Relaxed crystal structures

Bi2Cu4O5 (Pnna), relaxed in r2SCAN:
{"group": "Pnna", "cell": {"a": 14.101, "b": 5.702, "c": 7.883}, "sites": [["Cu", "4c", 0.25, 0, 0.0479], ["Cu", "4d", 0.7462, 0.25, 0.25], ["Cu", "8e", 0.0909, 0.53, 0.6393], ["Bi", "8e", 0.1145, 0.4941, 0.0847], ["O", "4c", 0.25, 0, 0.5957], ["O", "8e", 0.0402, 0.0245, 0.6496], ["O", "8e", 0.1295, 0.6286, 0.4246]]}

Au4Sb2O5 (Pnna), relaxed in r2SCAN:
{"group": "Pnna", "cell": {"a": 13.733, "b": 6.293, "c": 8.359}, "sites": [["Au", "4c", 0.25, 0, 0.0791], ["Au", "4d", 0.7408, 0.25, 0.25], ["Au", "8e", 0.0763, 0.5488, 0.6429], ["Sb", "8e", 0.1138, 0.5019, 0.0738], ["O", "4c", 0.25, 0, 0.5806], ["O", "8e", 0.038, 0.0463, 0.6306], ["O", "8e", 0.1233, 0.6784, 0.4265]]}

Bi2Au4O5 (Pnna), relaxed in r2SCAN:
{"group": "Pnna", "cell": {"a": 14.526, "b": 6.279, "c": 8.162}, "sites": [["Au", "4c", 0.25, 0, 0.0852], ["Au", "4d", 0.7446, 0.25, 0.25], ["Au", "8e", 0.0785, 0.5409, 0.6329], ["Bi", "8e", 0.1125, 0.4985, 0.0845], ["O", "4c", 0.25, 0, 0.5818], ["O", "8e", 0.0367, 0.0442, 0.6401], ["O", "8e", 0.1262, 0.656, 0.4111]]}

Ag4Sb2O5 (Pnna), relaxed in r2SCAN:
{"group": "Pnna", "cell": {"a": 13.521, "b": 5.899, "c": 9.049}, "sites": [["Ag", "4c", 0.25, 0, 0.0515], ["Ag", "4d", 0.7458, 0.25, 0.25], ["Ag", "8e", 0.0711, 0.5192, 0.6565], ["Sb", "8e", 0.1141, 0.5121, 0.0684], ["O", "4c", 0.25, 0, 0.5644], ["O", "8e", 0.0451, 0.0641, 0.6178], ["O", "8e", 0.1115, 0.6556, 0.4437]]}

Ag4As2O5 (Pnna), relaxed in r2SCAN:
{"group": "Pnna", "cell": {"a": 13.691, "b": 5.716, "c": 8.817}, "sites": [["Ag", "4c", 0.25, 0, 0.0521], ["Ag", "4d", 0.7419, 0.25, 0.25], ["Ag", "8e", 0.0724, 0.5287, 0.6661], ["As", "8e", 0.1245, 0.5115, 0.0593], ["O", "4c", 0.25, 0, 0.5355], ["O", "8e", 0.0686, 0.0915, 0.604], ["O", "8e", 0.1144, 0.6805, 0.45]]}
